Relaxed crystal structures

ZrMo2O8 (C2/m), relaxed in optB86b-vdW:
{"group": "C2/m", "cell": {"a": 9.832, "b": 6.036, "c": 5.509, "beta": 94.12}, "sites": [["Zr", "2a", 0, 0, 0], ["Mo", "4i", 0.3436, 0, 0.3129], ["O", "4i", 0.161, 0, 0.2735], ["O", "4i", 0.3828, 0, 0.6229], ["O", "8j", 0.1039, 0.2453, 0.8233]]}

ZrW2O8 (C2/m), relaxed in optB86b-vdW:
{"group": "C2/m", "cell": {"a": 9.574, "b": 6.1, "c": 5.585, "beta": 95.92}, "sites": [["Zr", "2a", 0, 0, 0], ["W", "4i", 0.3573, 0, 0.314], ["O", "4i", 0.1677, 0, 0.2768], ["O", "4i", 0.3972, 0, 0.6315], ["O", "8j", 0.1055, 0.2423, 0.8289]]}

TiW2O8 (C2/m), relaxed in optB86b-vdW:
{"group": "C2/m", "cell": {"a": 9.193, "b": 5.884, "c": 5.618, "beta": 95.97}, "sites": [["Ti", "2a", 0, 0, 0], ["W", "4i", 0.3589, 0, 0.3042], ["O", "4i", 0.1616, 0, 0.2585], ["O", "4i", 0.3913, 0, 0.6225], ["O", "8j", 0.1015, 0.2334, 0.8381]]}

HfW2O8 (C2/m), relaxed in optB86b-vdW:
{"group": "C2/m", "cell": {"a": 9.537, "b": 6.075, "c": 5.606, "beta": 96.02}, "sites": [["Hf", "2a", 0, 0, 0], ["W", "4i", 0.3577, 0, 0.3126], ["O", "4i", 0.1673, 0, 0.2731], ["O", "4i", 0.3964, 0, 0.6293], ["O", "8j", 0.1047, 0.2414, 0.8293]]}

HfMo2O8 (C2/m), relaxed in optB86b-vdW:
{"group": "C2/m", "cell": {"a": 9.777, "b": 6.014, "c": 5.522, "beta": 94.22}, "sites": [["Hf", "2a", 0, 0, 0], ["Mo", "4i", 0.3441, 0, 0.3118], ["O", "4i", 0.1605, 0, 0.2712], ["O", "4i", 0.3827, 0, 0.6215], ["O", "8j", 0.1035, 0.2442, 0.824]]}

ZrMo2O8 (P-3m1), relaxed in optB86b-vdW:
{"group": "P-3m1", "cell": {"a": 5.924, "c": 5.819}, "sites": [["Zr", "1a", 0, 0, 0], ["Mo", "2d", "1/3", "2/3", 0.3015], ["O", "2d", "1/3", "2/3", 0.5957], ["O", "6i", 0.1674, 0.8326, 0.2026]]}

ZrW2O8 (P-3m1), relaxed in optB86b-vdW:
{"group": "P-3m1", "cell": {"a": 5.944, "c": 5.804}, "sites": [["Zr", "1a", 0, 0, 0], ["W", "2d", "1/3", "2/3", 0.3013], ["O", "2d", "1/3", "2/3", 0.6002], ["O", "6i", 0.1669, 0.8331, 0.2026]]}

TiW2O8 (P-3m1), relaxed in optB86b-vdW:
{"group": "P-3m1", "cell": {"a": 5.7, "c": 5.943}, "sites": [["Ti", "1a", 0, 0, 0], ["W", "2d", "1/3", "2/3", 0.2876], ["O", "2d", "1/3", "2/3", 0.5802], ["O", "6i", 0.1607, 0.8393, 0.1883]]}
